Relaxed structures from a DFT study of interstitial H near the interface of amorphous HfO2 on amorphous In3GaZn2O8

They can include metastable forms and reference structures, such as a clean host or a free molecule. Learned potentials proposed many of the starting structures, and made any amorphous part.

A periodic cell (Ga20HHf80In60O320Zn40, charge +1), relaxed in HSE06:
521
Lattice="11 11 0 -11 11 0 0 0 26.6804" pbc="T T T"
O 5.234 14.364 0.035
In 1.759 9.227 0.243
O 4.356 5.756 0.315
O 4.353 16.869 0.335
In 1.706 20.254 0.26
O -5.952 11.048 0.529
O 5.057 10.975 0.502
Ga 0.838 4.073 0.738
O -7.521 8.33 0.723
O 3.512 8.271 0.714
Ga 0.844 15.09 0.756
In -1.349 1.807 0.946
O -0.493 5.379 0.905
In -1.363 12.84 0.941
O -0.484 16.402 0.933
O 0.483 7.736 1.075
Zn 4.996 12.782 1.116
Zn -5.917 12.902 1.107
O 0.416 18.789 1.125
Zn 6.91 7.375 1.401
Zn -4.034 7.49 1.392
O -3.951 16.298 1.423
O -3.92 5.399 1.453
O -3.55 9.676 1.458
O 7.415 9.681 1.461
O -2.08 7.384 1.582
O -2.141 18.365 1.572
In -1.365 9.428 1.78
In -1.406 20.408 1.794
O 0.602 2.576 1.899
O 0.711 10.185 1.861
In -9.079 11.937 1.911
In 1.876 11.93 1.929
O 0.599 13.595 1.909
O 0.682 21.228 1.886
O 1.953 5.047 1.958
In -6.169 9.55 1.952
In 4.876 9.501 1.968
Zn 5.754 15.099 1.966
O 1.951 16.088 1.974
In 3.682 6.516 2.09
In 3.647 17.575 2.115
Zn -3.779 11.403 2.32
Zn 7.203 11.441 2.255
In -2.066 5.261 2.351
Ga 0.771 6.453 2.392
O -7.429 13.147 2.437
O 3.527 13.134 2.446
In -2.092 16.281 2.362
Ga 0.734 17.474 2.419
O -1.755 11.424 2.482
O 9.217 11.424 2.483
O -4.55 13.277 2.522
O 6.43 13.284 2.451
Zn -5.025 15.133 2.467
O -5.599 7.653 2.73
O -1.817 3.22 2.845
O 5.399 7.613 2.753
O -1.838 14.212 2.766
O -7.906 10.414 2.933
O 3.117 10.397 2.902
Zn 3.064 3.823 3.262
O 2.147 7.351 3.267
Zn 3.055 14.841 3.261
O 4.67 16.03 3.311
O 2.113 18.394 3.289
O 4.627 5.042 3.44
O 5.764 10.716 3.546
O -0.475 5.984 3.648
O -5.247 10.693 3.555
In 1.55 9.247 3.688
O -0.516 17.01 3.669
In 1.48 20.287 3.695
O -0.683 9.12 3.874
Zn -6.804 11.844 3.863
Zn 4.185 11.828 3.851
Zn 7.625 13.488 3.939
O -0.786 20.135 3.895
In 0.081 3.287 3.963
Zn -3.229 13.427 3.981
In -0.023 14.295 3.989
O -3.122 16.633 4.242
O 0.668 1.226 4.312
O -2.988 5.59 4.335
O 0.646 12.243 4.303
In -4.945 6.45 4.371
In -1.081 11.103 4.537
In 9.879 11.162 4.53
O 1.888 3.991 4.74
In 5.754 6.591 4.67
In -1.663 7.422 4.665
O -3.621 8.112 4.709
O 1.821 14.946 4.712
In -1.799 18.408 4.665
O 7.25 8.119 4.888
O -3.018 11.648 4.933
O 7.954 11.766 4.966
In -4.41 9.865 5.304
In 6.613 9.969 5.327
O -7.551 12.263 5.533
O 3.432 12.313 5.499
O -1.225 14.654 5.629
O -0.987 3.615 5.694
O 3.819 6.916 5.683
O 1.843 9.314 5.743
O -3.958 14.073 5.686
O 7.089 14.239 5.715
Ga -2.589 4.516 5.802
O -9.24 9.32 5.758
Ga -2.943 15.643 5.846
O 3.546 17.811 5.849
In 2.605 5.257 6.215
H 4.452 17.426 6.198
O -5.242 5.827 6.305
O -6.318 9.627 6.312
O 4.725 9.727 6.33
In -9.494 12.032 6.275
In 1.501 12.071 6.259
In 2.388 16.074 6.31
O -4.714 16.494 6.347
Ga 3.343 8.48 6.521
O -0.382 10.999 6.542
O 10.576 11.027 6.538
O -1.073 7.912 6.563
Ga -7.784 8.498 6.583
O -1.139 18.878 6.558
Zn 5.482 14.693 6.84
Ga -6.756 11.342 6.933
Ga 4.239 11.428 6.909
In -3.413 12.383 6.936
Zn -5.517 14.563 6.885
Zn 0.336 9.158 7.001
In 7.584 12.463 6.988
Zn 0.215 20.167 6.993
O -3.627 10.314 7.179
O 7.41 10.39 7.212
O -2.248 5.321 7.402
O -5.462 12.534 7.408
O 5.535 12.628 7.362
O 3.815 4.244 7.501
O 1.027 5.506 7.492
O 3.749 15.172 7.509
O -2.244 16.265 7.462
O 0.881 16.458 7.571
In -0.526 14.897 7.695
In -0.346 3.94 7.751
O 0.853 2.186 7.945
Ga -1.857 7.037 7.934
O -8.287 11.197 7.916
O 2.725 11.287 7.916
O 0.82 13.223 7.912
Ga -1.879 17.99 7.945
O -1.927 2.351 8.052
Zn -4.648 6.115 8.104
O -1.973 13.257 8.076
O 2.8 8.116 8.248
Zn -4.659 17.017 8.173
O 2.744 19.095 8.304
In -0.715 11.551 8.582
In 10.251 11.577 8.58
O 7.508 7.525 8.728
O -3.468 7.554 8.718
O 6.326 15.167 8.718
O -4.699 15.047 8.819
O 0.478 9.754 8.881
O 0.405 20.755 8.876
Zn 1.468 6.724 8.989
Zn 1.412 17.704 9.025
In 6.995 9.61 9.068
In -3.989 9.664 9.096
O -0.607 7.002 9.282
O -0.641 18.002 9.31
Zn -5.603 12.303 9.43
Zn 5.396 12.33 9.392
Zn -8.889 12.899 9.39
Zn 2.115 12.945 9.359
In 2.615 9.792 9.528
In 4.294 15.482 9.527
In 4.276 4.446 9.552
In -8.454 9.757 9.576
O -6.005 10.372 9.576
O 5.016 10.405 9.56
In -3.008 3.413 9.727
O -1.974 10.021 9.722
O 8.969 10.055 9.745
O -3.734 12.202 9.738
O 7.266 12.351 9.689
O -0.976 4.244 9.788
O -5.757 6.428 9.82
O 5.243 6.396 9.83
In -3.029 14.318 9.776
O -1.031 15.199 9.809
O -7.04 13.434 9.899
O 3.98 13.474 9.89
O 2.639 16.651 10.25
O 2.637 5.638 10.25
Ga -0.507 8.787 10.267
Ga -0.561 19.794 10.275
O -0.624 1.198 10.528
O -0.595 12.182 10.528
O 1.296 8.002 10.722
O 2.308 11.452 10.738
O 1.272 19.037 10.724
Ga -1.213 5.908 10.787
O -8.725 11.431 10.765
Ga -1.247 16.883 10.793
In -4.024 7.043 10.974
In 6.968 7.029 10.995
O -3.012 5.262 11.142
In 3.752 7.165 11.138
O 6.602 9.044 11.142
In 3.758 18.166 11.147
O 1.618 2.954 11.189
O -4.372 9.058 11.157
In 8.448 11.613 11.232
O 1.621 13.959 11.174
O -3.03 16.247 11.183
O -1.856 7.654 11.321
In -2.487 11.552 11.262
O -1.884 18.652 11.334
O -7.454 9.133 11.545
O 3.554 9.139 11.507
Ga -5.858 10.114 11.54
Ga 5.145 10.124 11.536
In -0.419 3.02 11.6
In -0.417 14.012 11.592
O -2.513 2.726 11.757
O -2.518 13.674 11.784
Zn -10.295 11.375 11.854
Zn 0.753 11.377 11.852
In -7.457 12.909 11.94
In 3.552 12.92 11.92
O 4.021 4.055 12.113
In 2.009 4.771 12.111
O -0.214 9.679 12.085
O 4.021 15.062 12.116
In 2.009 15.771 12.104
O -0.243 20.679 12.093
O -0.152 5.219 12.172
O -5.597 11.87 12.222
O 5.415 11.88 12.207
O -0.153 16.218 12.165
O -5.608 6.737 12.545
O 5.38 6.74 12.549
In 1.3 8.309 12.791
In 1.285 19.312 12.795
Zn -2.973 4.214 12.909
Zn -2.974 15.189 12.918
O -2.955 10.675 13.033
O 8.011 10.706 13
In -1.895 8.781 13.087
In -1.919 19.805 13.083
O -0.191 1.516 13.169
O 2.585 6.586 13.164
O -0.182 12.508 13.161
O 2.577 17.588 13.161
Ga 4.949 5.087 13.278
Ga 4.953 16.088 13.278
O -8.389 12.005 13.577
O 2.606 12.008 13.556
O -5.807 9.846 13.667
O 5.18 9.858 13.661
O -4.631 15.089 13.804
O 6.375 15.093 13.802
O -0.32 7.48 13.861
O 1.219 14.929 13.948
O -0.336 18.482 13.858
O 1.219 3.93 13.956
Zn -5.138 8.041 13.98
Zn 5.847 8.05 13.976
O -3.282 7.722 14.096
O 7.706 7.756 14.114
Hf -4.648 11.408 14.212
Hf 6.348 11.413 14.208
Zn -7.634 10.36 14.333
Zn 3.357 10.373 14.334
O -1.82 4.594 14.421
Hf -0.043 5.572 14.381
O -1.819 15.592 14.42
Hf -0.044 16.575 14.372
O 2.224 8.766 14.648
Hf 1.187 2.029 14.694
Zn -1.213 11.735 14.708
Zn 9.787 11.741 14.718
Hf 1.187 13.033 14.688
O 2.217 19.766 14.65
O 4.307 5.303 15.016
O 4.308 16.301 15.015
O -5.789 12.924 15.1
O 5.202 12.926 15.098
Hf 3.125 7 15.349
Hf 3.122 17.998 15.345
O -10.507 10.96 15.399
O 0.492 10.957 15.396
O 8.071 11.44 15.383
O -2.93 11.461 15.389
Zn -2.719 6.715 15.578
Zn -2.715 17.723 15.573
O -0.56 2.448 15.672
O -6.115 7.976 15.674
O 4.883 7.982 15.674
O -0.558 13.447 15.666
O 1.475 5.919 15.82
Hf -5.18 14.9 15.779
Hf 5.815 14.897 15.777
O 1.475 16.913 15.813
O -5.141 10.76 16.179
O 5.861 10.768 16.184
O -8.538 13.38 16.234
O 2.463 13.377 16.233
O -1.001 5.949 16.259
O -7.881 10.715 16.291
O 3.117 10.72 16.29
O -0.999 16.951 16.253
Hf -1.754 3.866 16.445
O -4.049 5.444 16.395
O -3.519 13.813 16.396
O 7.479 13.803 16.385
Hf -1.747 14.869 16.442
O -4.046 16.45 16.39
Hf -9.63 9.739 16.68
Hf 1.368 9.745 16.682
Hf -6.66 12.211 16.845
Hf 4.342 12.21 16.851
O -3.361 7.941 17.067
O 7.643 7.939 17.071
Hf -5.191 8.935 17.199
Hf 5.815 8.936 17.198
O 2.485 7.835 17.265
Hf -3.212 11.926 17.318
Hf 7.785 11.918 17.314
O -6.34 14.397 17.345
O 4.661 14.394 17.349
O 2.477 18.826 17.257
O -0.205 8.296 17.383
O -0.203 19.293 17.385
O 0.139 4.121 17.603
Hf 0.643 6.421 17.645
O 0.146 15.123 17.599
Hf 0.649 17.419 17.641
O -1.527 10.696 17.673
O 9.473 10.692 17.669
Hf 2.02 3.323 17.913
Hf 2.025 14.322 17.912
O -1.754 2.086 18.242
O -2.368 4.658 18.228
O -1.748 13.09 18.246
O -2.358 15.665 18.224
Hf -1.96 8.819 18.344
O -5.056 12.273 18.319
O 5.949 12.277 18.329
Hf -1.956 19.815 18.346
Hf -3.922 6.026 18.356
O -5.689 7.393 18.436
O 5.311 7.396 18.429
Hf -3.913 17.028 18.353
O -6.502 9.897 18.53
O 4.499 9.903 18.523
O -3.778 10.03 18.519
O 7.224 10.03 18.519
O -9.708 10.677 18.478
O 1.291 10.682 18.479
O 2.185 5.193 18.709
O -7.635 12.893 18.678
O 3.367 12.894 18.686
O 2.192 16.191 18.714
O 0.901 2.141 19.125
O 0.904 13.147 19.13
Hf -0.511 0.574 19.227
Hf -0.509 11.579 19.231
O -5.015 15.815 19.332
O 5.979 15.813 19.337
Hf -0.945 3.685 19.435
Hf -7.364 8.154 19.407
Hf 3.623 8.155 19.383
Hf -5.754 14.001 19.439
Hf -0.936 14.688 19.434
O -0.308 5.889 19.509
O -2.648 7.196 19.498
Hf 5.243 13.999 19.454
O -0.298 16.89 19.51
O -2.642 18.195 19.5
O 1.512 7.733 19.75
O 1.525 18.734 19.761
O -0.98 9.501 20.003
Hf -5.098 10.706 20.027
Hf 5.9 10.702 20.028
O -0.977 20.495 20.003
Hf -8.498 11.685 20.086
Hf 2.506 11.688 20.098
O -4.169 13.444 20.505
O 6.831 13.456 20.521
Hf 1.539 5.793 20.633
Hf 1.546 16.792 20.638
O -1.162 1.95 20.7
O -2.269 4.511 20.747
O 3.634 6.575 20.655
O 2.727 9.725 20.74
O -6.479 12.043 20.722
O 4.527 12.047 20.733
O -1.158 12.956 20.707
O -2.267 15.51 20.736
O 3.64 17.569 20.676
O -8.273 9.729 20.753
O -5.922 9.037 20.908
O 5.08 9.033 20.902
O 0.496 4.002 21.031
O -10.357 11.197 21.001
O 0.649 11.202 21.005
O 0.502 15.004 21.035
Hf -1.686 6.357 21.133
O -6.696 14.693 21.141
Hf -1.681 17.351 21.137
Hf 0.718 9.088 21.188
O 4.317 14.697 21.178
Hf 0.719 20.085 21.193
O 7.328 10.646 21.38
O -3.671 10.653 21.38
O -8.691 12.932 21.715
O 2.318 12.937 21.73
O 0.117 6.991 21.883
O 0.126 17.986 21.888
Hf -3.504 14.493 21.985
Hf 7.487 14.508 21.999
Hf 0.327 2.155 22.069
O -2.939 7.632 22.091
Hf 0.334 13.163 22.076
O -2.946 18.613 22.093
Hf 4.408 5.495 22.215
Hf 4.398 16.497 22.25
O -4.581 5.235 22.388
O -4.574 16.215 22.381
O 2.271 5.641 22.53
O 2.269 16.628 22.546
Hf 3.915 9.133 22.585
Hf -7.088 9.158 22.597
Hf 8.226 9.525 22.648
Hf -6.837 13.156 22.642
Hf -2.76 9.547 22.653
Hf 4.169 13.157 22.668
O 1.978 8.561 22.812
O -0.748 9.424 22.798
O 1.978 19.564 22.826
O -0.759 20.401 22.796
O -2.139 5.386 23.092
O 4.209 11.031 23.118
O -6.779 11.051 23.12
O -2.123 16.377 23.081
O -2.085 2.63 23.265
O -6.179 7.397 23.282
O 4.813 7.37 23.268
O -4.796 13.37 23.254
O 6.211 13.37 23.274
O -2.097 13.631 23.277
O 4.048 4.055 23.623
O 0.606 0.682 23.716
O 0.634 11.695 23.727
O 4.076 15.057 23.681
O 0.439 3.256 23.813
Hf -3.729 6.619 23.777
Hf 1.366 6.87 23.814
O 0.437 14.26 23.817
Hf -3.719 17.591 23.795
Hf 1.362 17.869 23.821
O -2.359 10.93 24.248
O 8.633 10.913 24.234
O -3.685 8.671 24.253
O 7.294 8.657 24.251
Hf -1.262 4.214 24.534
Hf -1.269 15.227 24.549
O -7.78 12.842 24.558
O 3.254 12.835 24.588
Hf -0.458 10.271 24.686
Hf -3.452 12.722 24.666
Hf 7.573 12.698 24.657
Hf -0.475 21.249 24.68
O -7.255 9.232 24.848
O 3.75 9.185 24.841
O -0.062 5.921 24.899
O -4.846 11.207 24.936
O 6.148 11.218 24.94
O -0.045 16.918 24.92
O -5.23 5.831 25.006
O 5.777 5.797 24.992
O 2.822 6.302 25.041
O 2.837 17.316 25.046
O 0.609 8.519 25.229
Hf 4.134 11.098 25.246
O 0.598 19.511 25.242
Hf 1.18 1.902 25.251
Hf -6.854 11.142 25.264
Hf 1.193 12.928 25.26
O -2.964 3.519 25.468
O -2.588 6.279 25.499
O -2.941 14.514 25.491
O -2.567 17.26 25.481
Hf 3.859 4.326 25.588
Hf -6.492 7.441 25.587
Hf 4.51 7.38 25.58
Hf 3.873 15.407 25.642
Hf -3.668 9.923 26.055
Hf 7.302 9.893 26.062
O -0.139 0.572 26.186
O -0.405 3.119 26.201
O -1.667 9.167 26.215
O -0.133 11.603 26.19
O -0.385 14.146 26.209
O -1.693 20.16 26.217
O 2.168 3.511 26.274
Zn -4.057 4.878 26.269
O 2.182 14.552 26.276
Zn -4.235 15.683 26.302
Hf -0.935 7.13 26.36
O -5.716 14.176 26.377
Hf -0.961 18.118 26.368
O -4.935 8.347 26.53
O 6.074 8.286 26.534
O -8.614 11.308 26.501
O 2.398 11.293 26.502
O -3.032 11.973 26.621
O 7.972 11.969 26.613
